Relaxed structures from a DFT study of Al on Ga's site at the perfect basal screw dislocation in GaN (P63mc)

They can include metastable forms and reference structures, such as a clean host or a free molecule. Learned potentials proposed many of the starting structures, and made any amorphous part.

The defect in the perfect supercell (AlGa287N288, charge +2), relaxed in r2SCAN:
576
Lattice="16.5425 -15.5511 0 16.5425 15.5511 0 0 0 12.7345" pbc="T T T"
N 18.381 -13.659 0.001
Ga 14.705 -12.967 0.001
N 14.704 -11.014 0
N 20.215 -11.021 0
Ga 12.867 -10.374 -0.001
Ga 18.38 -10.375 -0.001
N 12.867 -8.421 0
N 18.381 -8.423 0
N 23.895 -8.421 0
Ga 9.19 -7.781 0.001
Ga 14.706 -7.783 0.001
Ga 20.219 -7.783 0.001
N 9.19 -5.828 0
N 14.705 -5.83 0
N 20.218 -5.83 0
N 25.733 -5.828 0
Ga 7.351 -5.188 -0.001
Ga 12.866 -5.19 -0.001
Ga 18.38 -5.19 -0.001
Ga 23.894 -5.19 -0.001
N 7.352 -3.236 0
N 12.866 -3.237 0
N 18.381 -3.237 0
N 23.895 -3.237 0
N 29.41 -3.236 0
Ga 3.671 -2.587 0.001
Ga 9.19 -2.597 0.001
Ga 14.705 -2.598 0.001
Ga 20.219 -2.598 0.001
Ga 25.733 -2.597 0.001
N 3.631 -0.628 0
N 9.188 -0.644 0
N 14.704 -0.645 0
N 20.219 -0.645 0
N 25.733 -0.644 0
N 31.248 -0.645 0
Al 1.838 -0.011 0
Ga 7.349 -0.005 -0.001
Ga 12.866 -0.005 -0.001
Ga 18.38 -0.005 -0.001
Ga 23.895 -0.005 -0.001
Ga 29.411 -0.006 -0.001
N 7.352 1.947 0.001
N 12.866 1.948 0
N 18.381 1.947 0
N 23.895 1.948 0
N 29.409 1.947 0
Ga 3.668 2.575 0.001
Ga 9.19 2.586 0.001
Ga 14.705 2.587 0.001
Ga 20.219 2.587 0.001
Ga 25.733 2.586 0.001
N 9.19 4.539 0
N 14.704 4.54 0
N 20.219 4.539 0
N 25.733 4.539 0
Ga 7.351 5.178 -0.001
Ga 12.866 5.179 -0.001
Ga 18.38 5.179 -0.001
Ga 23.895 5.179 -0.001
N 12.867 7.132 0
N 18.381 7.131 0
N 23.894 7.132 0
Ga 9.19 7.77 0.001
Ga 14.705 7.772 0.001
Ga 20.219 7.771 0.001
N 14.706 9.725 0
N 20.218 9.723 0
Ga 12.867 10.363 -0.001
Ga 18.38 10.362 -0.001
N 18.381 12.312 0
Ga 14.705 12.955 0.001
N 15.624 -13.605 1.592
Ga 17.466 -12.976 1.586
N 11.947 -11.012 1.592
N 17.463 -11.021 1.589
Ga 15.626 -10.377 1.59
Ga 21.136 -10.377 1.59
N 10.109 -8.42 1.592
N 15.624 -8.424 1.592
N 21.137 -8.424 1.591
Ga 11.948 -7.781 1.593
Ga 17.462 -7.783 1.593
Ga 22.975 -7.782 1.593
N 6.432 -5.827 1.591
N 11.947 -5.828 1.592
N 17.462 -5.83 1.591
N 22.976 -5.829 1.592
Ga 10.109 -5.189 1.591
Ga 15.623 -5.19 1.591
Ga 21.137 -5.19 1.591
Ga 26.652 -5.189 1.591
N 4.593 -3.232 1.59
N 10.109 -3.236 1.592
N 15.623 -3.237 1.592
N 21.138 -3.237 1.592
N 26.653 -3.236 1.592
Ga 6.432 -2.596 1.592
Ga 11.947 -2.597 1.593
Ga 17.462 -2.598 1.593
Ga 22.976 -2.597 1.593
Ga 28.491 -2.597 1.593
N 0.942 -0.629 1.553
N 6.426 -0.644 1.589
N 11.946 -0.644 1.591
N 17.462 -0.645 1.591
N 22.976 -0.645 1.592
N 28.491 -0.644 1.591
Ga 4.585 -0.007 1.585
Ga 10.108 -0.005 1.591
Ga 15.623 -0.005 1.591
Ga 21.138 -0.005 1.591
Ga 26.653 -0.005 1.591
Ga 32.176 -0.007 1.587
N 4.594 1.946 1.592
N 10.109 1.948 1.592
N 15.624 1.947 1.592
N 21.138 1.947 1.592
N 26.652 1.947 1.592
Ga 6.431 2.585 1.592
Ga 11.947 2.587 1.593
Ga 17.462 2.587 1.593
Ga 22.976 2.587 1.593
Ga 28.491 2.586 1.593
N 6.433 4.538 1.591
N 11.947 4.54 1.592
N 17.462 4.539 1.592
N 22.976 4.539 1.592
Ga 10.109 5.178 1.591
Ga 15.623 5.179 1.591
Ga 21.137 5.179 1.591
Ga 26.652 5.178 1.591
N 10.11 7.131 1.592
N 15.624 7.132 1.592
N 21.138 7.132 1.592
Ga 11.948 7.771 1.593
Ga 17.462 7.771 1.593
Ga 22.975 7.771 1.593
N 11.948 9.723 1.591
N 17.462 9.723 1.591
Ga 15.625 10.365 1.591
Ga 21.136 10.365 1.589
N 15.627 12.319 1.592
Ga 17.464 12.963 1.589
N 18.381 -13.606 3.184
Ga 14.707 -12.966 3.184
N 14.705 -11.013 3.183
N 20.219 -11.014 3.184
Ga 12.867 -10.373 3.182
Ga 18.38 -10.378 3.181
N 12.867 -8.421 3.184
N 18.38 -8.424 3.183
N 23.895 -8.42 3.184
Ga 9.19 -7.781 3.185
Ga 14.705 -7.783 3.184
Ga 20.218 -7.784 3.184
N 9.19 -5.828 3.183
N 14.704 -5.829 3.183
N 20.218 -5.83 3.183
N 25.733 -5.828 3.183
Ga 7.351 -5.188 3.182
Ga 12.866 -5.189 3.183
Ga 18.38 -5.19 3.183
Ga 23.895 -5.189 3.183
N 7.351 -3.236 3.183
N 12.866 -3.237 3.184
N 18.381 -3.237 3.184
N 23.895 -3.237 3.184
N 29.411 -3.236 3.184
Ga 3.676 -2.596 3.185
Ga 9.189 -2.597 3.184
Ga 14.705 -2.598 3.185
Ga 20.219 -2.598 3.185
Ga 25.734 -2.597 3.185
N 3.676 -0.645 3.184
N 9.187 -0.644 3.183
N 14.704 -0.645 3.183
N 20.219 -0.645 3.183
N 25.734 -0.644 3.183
N 31.253 -0.644 3.179
Ga 1.837 -0.007 3.174
Ga 7.348 -0.005 3.181
Ga 12.866 -0.005 3.183
Ga 18.38 -0.005 3.183
Ga 23.895 -0.005 3.183
Ga 29.413 -0.006 3.181
N 7.351 1.947 3.184
N 12.866 1.948 3.184
N 18.381 1.947 3.184
N 23.895 1.948 3.184
N 29.41 1.947 3.184
Ga 3.676 2.584 3.185
Ga 9.19 2.586 3.184
Ga 14.705 2.587 3.185
Ga 20.219 2.587 3.185
Ga 25.734 2.586 3.185
N 9.19 4.539 3.183
N 14.704 4.54 3.183
N 20.219 4.539 3.183
N 25.733 4.539 3.183
Ga 7.351 5.178 3.182
Ga 12.866 5.179 3.183
Ga 18.38 5.179 3.183
Ga 23.895 5.179 3.183
N 12.867 7.132 3.184
N 18.381 7.132 3.184
N 23.895 7.132 3.184
Ga 9.19 7.77 3.185
Ga 14.705 7.771 3.184
Ga 20.219 7.772 3.184
N 14.705 9.724 3.183
N 20.218 9.725 3.183
Ga 12.867 10.363 3.182
Ga 18.38 10.365 3.181
N 18.379 12.319 3.181
Ga 14.707 12.955 3.184
N 15.624 -13.604 4.776
Ga 17.462 -12.966 4.776
N 11.948 -11.012 4.775
N 17.462 -11.013 4.775
Ga 15.624 -10.374 4.774
Ga 21.137 -10.374 4.774
N 10.109 -8.42 4.776
N 15.624 -8.421 4.776
N 21.138 -8.421 4.776
Ga 11.948 -7.781 4.776
Ga 17.462 -7.783 4.776
Ga 22.976 -7.781 4.777
N 6.433 -5.828 4.775
N 11.947 -5.828 4.775
N 17.462 -5.83 4.775
N 22.976 -5.829 4.775
Ga 10.109 -5.189 4.774
Ga 15.623 -5.19 4.774
Ga 21.137 -5.19 4.774
Ga 26.652 -5.189 4.774
N 4.595 -3.236 4.776
N 10.109 -3.236 4.776
N 15.623 -3.237 4.776
N 21.138 -3.237 4.776
N 26.653 -3.236 4.776
Ga 6.433 -2.597 4.777
Ga 11.947 -2.597 4.776
Ga 17.462 -2.598 4.777
Ga 22.976 -2.597 4.776
Ga 28.491 -2.597 4.776
N 0.92 -0.644 4.771
N 6.432 -0.644 4.775
N 11.946 -0.644 4.775
N 17.461 -0.645 4.775
N 22.976 -0.645 4.775
N 28.493 -0.644 4.774
Ga 4.593 -0.006 4.774
Ga 10.107 -0.005 4.774
Ga 15.623 -0.005 4.774
Ga 21.138 -0.005 4.774
Ga 26.654 -0.005 4.774
Ga 32.167 -0.005 4.774
N 4.595 1.947 4.776
N 10.109 1.948 4.776
N 15.623 1.948 4.776
N 21.138 1.948 4.776
N 26.653 1.947 4.776
Ga 6.433 2.586 4.777
Ga 11.947 2.587 4.776
Ga 17.462 2.587 4.776
Ga 22.976 2.587 4.776
Ga 28.491 2.586 4.776
N 6.433 4.539 4.775
N 11.947 4.54 4.775
N 17.462 4.54 4.775
N 22.976 4.54 4.775
Ga 10.109 5.178 4.774
Ga 15.623 5.179 4.774
Ga 21.137 5.179 4.774
Ga 26.652 5.178 4.774
N 10.11 7.131 4.776
N 15.624 7.132 4.776
N 21.137 7.132 4.776
Ga 11.948 7.771 4.776
Ga 17.462 7.772 4.776
Ga 22.976 7.771 4.776
N 11.948 9.723 4.775
N 17.462 9.725 4.775
Ga 15.624 10.363 4.774
Ga 21.137 10.363 4.774
N 15.624 12.315 4.776
Ga 17.462 12.955 4.776
N 18.38 -13.605 6.368
Ga 14.706 -12.965 6.368
N 14.705 -11.012 6.367
N 20.219 -11.013 6.367
Ga 12.867 -10.373 6.366
Ga 18.38 -10.374 6.366
N 12.866 -8.42 6.368
N 18.381 -8.421 6.368
N 23.895 -8.42 6.368
Ga 9.191 -7.781 6.368
Ga 14.705 -7.782 6.368
Ga 20.219 -7.782 6.369
N 9.19 -5.828 6.367
N 14.704 -5.829 6.367
N 20.219 -5.829 6.367
N 25.733 -5.828 6.367
Ga 7.352 -5.189 6.366
Ga 12.866 -5.189 6.366
Ga 18.38 -5.19 6.366
Ga 23.895 -5.189 6.366
N 7.352 -3.236 6.368
N 12.866 -3.236 6.368
N 18.381 -3.237 6.368
N 23.895 -3.236 6.367
N 29.41 -3.236 6.367
Ga 3.676 -2.597 6.368
Ga 9.19 -2.597 6.368
Ga 14.704 -2.598 6.368
Ga 20.219 -2.598 6.368
Ga 25.734 -2.597 6.368
N 3.676 -0.645 6.367
N 9.189 -0.644 6.367
N 14.704 -0.645 6.367
N 20.219 -0.645 6.367
N 25.735 -0.644 6.367
N 31.249 -0.644 6.367
Ga 1.838 -0.006 6.367
Ga 7.351 -0.005 6.367
Ga 12.865 -0.005 6.366
Ga 18.38 -0.005 6.366
Ga 23.896 -0.005 6.366
Ga 29.411 -0.005 6.366
N 7.352 1.947 6.368
N 12.866 1.948 6.368
N 18.381 1.947 6.367
N 23.895 1.948 6.367
N 29.41 1.947 6.367
Ga 3.676 2.585 6.369
Ga 9.19 2.586 6.368
Ga 14.704 2.587 6.368
Ga 20.219 2.587 6.368
Ga 25.734 2.586 6.368
N 9.19 4.539 6.367
N 14.704 4.54 6.367
N 20.219 4.54 6.367
N 25.733 4.539 6.367
Ga 7.352 5.178 6.367
Ga 12.866 5.179 6.366
Ga 18.38 5.179 6.366
Ga 23.895 5.179 6.366
N 12.867 7.131 6.367
N 18.381 7.132 6.367
N 23.895 7.131 6.368
Ga 9.191 7.77 6.368
Ga 14.705 7.771 6.368
Ga 20.219 7.771 6.368
N 14.705 9.723 6.367
N 20.218 9.724 6.367
Ga 12.867 10.363 6.366
Ga 18.38 10.363 6.366
N 18.38 12.316 6.367
Ga 14.706 12.954 6.368
N 15.624 -13.604 7.96
Ga 17.463 -12.966 7.961
N 11.948 -11.012 7.959
N 17.462 -11.014 7.959
Ga 15.624 -10.374 7.958
Ga 21.137 -10.374 7.959
N 10.109 -8.42 7.96
N 15.624 -8.421 7.959
N 21.138 -8.421 7.96
Ga 11.948 -7.781 7.96
Ga 17.462 -7.783 7.961
Ga 22.976 -7.781 7.96
N 6.433 -5.828 7.959
N 11.947 -5.828 7.959
N 17.462 -5.83 7.959
N 22.976 -5.829 7.959
Ga 10.109 -5.189 7.958
Ga 15.623 -5.19 7.958
Ga 21.137 -5.19 7.958
Ga 26.652 -5.189 7.958
N 4.595 -3.236 7.96
N 10.109 -3.236 7.96
N 15.623 -3.237 7.959
N 21.138 -3.237 7.959
N 26.653 -3.236 7.959
Ga 6.433 -2.597 7.96
Ga 11.947 -2.597 7.96
Ga 17.462 -2.598 7.96
Ga 22.976 -2.597 7.96
Ga 28.491 -2.597 7.96
N 0.921 -0.644 7.964
N 6.432 -0.644 7.959
N 11.946 -0.644 7.959
N 17.461 -0.645 7.959
N 22.976 -0.645 7.959
N 28.493 -0.644 7.96
Ga 4.593 -0.006 7.959
Ga 10.107 -0.005 7.959
Ga 15.623 -0.005 7.958
Ga 21.138 -0.005 7.958
Ga 26.654 -0.005 7.958
Ga 32.167 -0.005 7.959
N 4.595 1.947 7.959
N 10.109 1.948 7.96
N 15.623 1.948 7.959
N 21.138 1.947 7.959
N 26.653 1.947 7.959
Ga 6.433 2.586 7.96
Ga 11.947 2.587 7.96
Ga 17.462 2.587 7.96
Ga 22.976 2.587 7.96
Ga 28.491 2.586 7.96
N 6.433 4.539 7.959
N 11.947 4.54 7.959
N 17.462 4.54 7.959
N 22.976 4.54 7.959
Ga 10.109 5.178 7.958
Ga 15.623 5.179 7.958
Ga 21.137 5.179 7.958
Ga 26.652 5.178 7.958
N 10.11 7.131 7.959
N 15.624 7.132 7.96
N 21.137 7.132 7.96
Ga 11.948 7.771 7.96
Ga 17.462 7.772 7.96
Ga 22.976 7.771 7.96
N 11.948 9.723 7.959
N 17.462 9.725 7.96
Ga 15.624 10.363 7.958
Ga 21.137 10.363 7.958
N 15.624 12.315 7.959
Ga 17.462 12.955 7.961
Ga 18.38 -0.005 9.55
Ga 23.895 -0.005 9.55
Ga 12.866 5.179 9.55
Ga 18.38 5.179 9.55
N 18.381 -13.606 9.552
Ga 14.707 -12.966 9.553
N 14.705 -11.013 9.551
N 20.219 -11.014 9.551
Ga 12.867 -10.373 9.55
Ga 18.38 -10.378 9.552
N 12.867 -8.421 9.551
N 18.38 -8.424 9.552
N 23.895 -8.42 9.551
Ga 9.19 -7.781 9.552
Ga 14.705 -7.783 9.553
Ga 20.218 -7.784 9.553
N 9.19 -5.828 9.551
N 14.704 -5.83 9.551
N 20.218 -5.83 9.551
N 25.733 -5.828 9.551
Ga 7.351 -5.188 9.55
Ga 12.866 -5.189 9.55
Ga 18.38 -5.19 9.55
Ga 23.895 -5.189 9.55
N 7.351 -3.236 9.552
N 12.866 -3.237 9.551
N 18.381 -3.237 9.551
N 23.895 -3.237 9.551
N 29.411 -3.236 9.551
Ga 3.676 -2.596 9.552
Ga 9.189 -2.597 9.552
Ga 14.705 -2.598 9.552
Ga 20.219 -2.598 9.552
Ga 25.734 -2.597 9.552
N 3.676 -0.645 9.551
N 9.188 -0.644 9.552
N 14.704 -0.645 9.551
N 20.219 -0.645 9.55
N 25.734 -0.644 9.55
N 31.254 -0.644 9.555
Ga 1.837 -0.007 9.56
Ga 7.348 -0.005 9.552
Ga 12.866 -0.005 9.55
Ga 29.413 -0.005 9.552
N 7.351 1.947 9.552
N 12.866 1.948 9.551
N 18.381 1.947 9.551
N 23.895 1.948 9.551
N 29.41 1.947 9.552
Ga 3.676 2.584 9.552
Ga 9.19 2.586 9.552
Ga 14.705 2.587 9.552
Ga 20.219 2.587 9.552
Ga 25.734 2.586 9.552
N 9.19 4.539 9.551
N 14.704 4.54 9.551
N 20.219 4.539 9.55
N 25.733 4.539 9.551
Ga 7.351 5.178 9.55
Ga 23.895 5.179 9.55
N 12.867 7.132 9.551
N 18.381 7.132 9.551
N 23.895 7.132 9.551
Ga 9.19 7.77 9.552
Ga 14.705 7.771 9.552
Ga 20.219 7.772 9.552
N 14.705 9.724 9.551
N 20.218 9.725 9.552
Ga 12.867 10.363 9.55
Ga 18.38 10.365 9.551
N 18.379 12.319 9.554
Ga 14.707 12.955 9.553
N 15.625 -13.605 11.144
N 11.947 -11.012 11.142
N 17.463 -11.022 11.146
Ga 15.626 -10.377 11.143
Ga 21.136 -10.377 11.143
N 10.109 -8.42 11.143
N 15.624 -8.424 11.143
N 21.137 -8.424 11.144
Ga 11.948 -7.781 11.144
Ga 17.462 -7.783 11.144
Ga 22.975 -7.782 11.144
N 6.432 -5.827 11.143
N 11.947 -5.828 11.143
N 17.462 -5.83 11.143
N 22.976 -5.829 11.143
Ga 10.109 -5.189 11.142
Ga 15.623 -5.19 11.142
Ga 21.137 -5.19 11.142
Ga 26.652 -5.189 11.142
N 4.593 -3.232 11.146
N 10.109 -3.236 11.143
N 15.623 -3.237 11.143
N 21.138 -3.237 11.143
N 26.653 -3.236 11.143
Ga 6.432 -2.596 11.145
Ga 11.947 -2.597 11.144
Ga 17.462 -2.598 11.144
Ga 22.976 -2.597 11.144
Ga 28.491 -2.597 11.144
N 6.426 -0.644 11.145
N 11.947 -0.644 11.143
N 17.461 -0.645 11.142
N 22.976 -0.645 11.142
N 28.491 -0.644 11.143
Ga 4.586 -0.007 11.148
Ga 10.108 -0.005 11.142
Ga 15.623 -0.005 11.142
Ga 21.138 -0.005 11.142
Ga 26.653 -0.005 11.142
Ga 32.176 -0.007 11.147
N 4.594 1.946 11.143
N 10.109 1.948 11.143
N 15.624 1.948 11.143
N 21.138 1.947 11.143
N 26.652 1.947 11.143
Ga 6.431 2.585 11.144
Ga 11.947 2.587 11.144
Ga 17.462 2.587 11.144
Ga 22.976 2.587 11.144
Ga 28.491 2.586 11.144
N 6.433 4.538 11.143
N 11.947 4.54 11.143
N 17.462 4.539 11.142
N 22.976 4.539 11.142
Ga 10.109 5.178 11.142
Ga 15.623 5.179 11.142
Ga 21.137 5.179 11.142
Ga 26.652 5.178 11.142
N 10.11 7.131 11.143
N 15.624 7.132 11.143
N 21.138 7.132 11.143
Ga 11.948 7.771 11.144
Ga 17.462 7.771 11.144
Ga 22.975 7.771 11.144
N 11.948 9.723 11.142
N 17.462 9.723 11.143
Ga 15.625 10.365 11.142
Ga 21.136 10.365 11.143
N 15.627 12.319 11.143
Ga 17.464 12.963 11.148
Ga 17.466 -12.977 11.151
N 0.942 -0.629 11.182
